Relaxed point defects in ScWN (P4/nmm)

Each is one defect in a periodic cell, named by the atoms that it adds and removes. Nearby atoms may have rearranged, and its site needn't be the most stable one. Unless it was free, the lattice is the bulk crystal's, which may come from another functional.

O in place of one N atom (N19OSc20W20), relaxed in r2SCAN:
60
Lattice="-9.7609 -3.2536 0 3.2536 -9.7609 0 3.2536 6.5073 7.5211" pbc="T T T"
N -4.068 -10.575 1.086
Sc -5.692 -8.945 1.083
Sc -2.442 -8.946 1.086
Sc 0.811 -8.946 1.083
N -7.321 -7.321 1.088
N -4.062 -7.315 1.081
N -0.819 -7.316 1.081
N 2.441 -7.322 1.086
Sc -5.692 -5.692 1.086
Sc -2.44 -5.694 1.129
Sc 0.812 -5.696 1.086
N -7.321 -4.066 1.086
N -4.062 -4.072 1.081
N -0.818 -4.072 1.081
Sc -8.948 -2.44 1.073
Sc -5.691 -2.442 1.083
Sc -2.439 -2.442 1.086
Sc 0.812 -2.443 1.083
N -4.067 -0.813 1.088
N -0.812 -0.813 1.086
W -4.068 -7.321 3.146
W -0.813 -7.322 3.146
W 2.446 -7.328 3.138
W -4.068 -4.066 3.146
W -0.812 -4.066 3.146
W 2.44 -4.067 3.141
W -7.328 -0.819 3.138
W -4.067 -0.813 3.141
W -0.806 -0.808 3.138
W 2.435 -0.806 3.138
W 0.813 0.813 4.349
W -5.695 -5.694 4.375
W -2.44 -5.694 4.377
W 0.815 -5.694 4.375
W 4.067 -5.694 4.379
W -5.694 -2.44 4.379
W -2.441 -2.439 4.375
W 0.814 -2.44 4.379
W -5.694 0.812 4.375
W -2.44 0.813 4.379
N -2.44 -5.694 6.431
N 0.816 -5.695 6.437
Sc -4.064 -4.063 6.434
Sc -0.809 -4.07 6.434
Sc 2.44 -4.067 6.437
Sc 5.69 -4.064 6.434
N -2.439 -2.437 6.437
N 0.814 -2.425 6.436
N 4.064 -2.439 6.437
Sc -4.067 -0.813 6.437
Sc -0.833 -0.832 6.429
Sc 2.459 -0.833 6.429
N -5.695 0.81 6.437
N -2.425 0.813 6.436
N 4.052 0.814 6.436
Sc -4.07 2.436 6.434
Sc -0.832 2.46 6.429
Sc 2.46 2.459 6.429
N 0.813 4.052 6.436
O 0.813 0.813 6.494
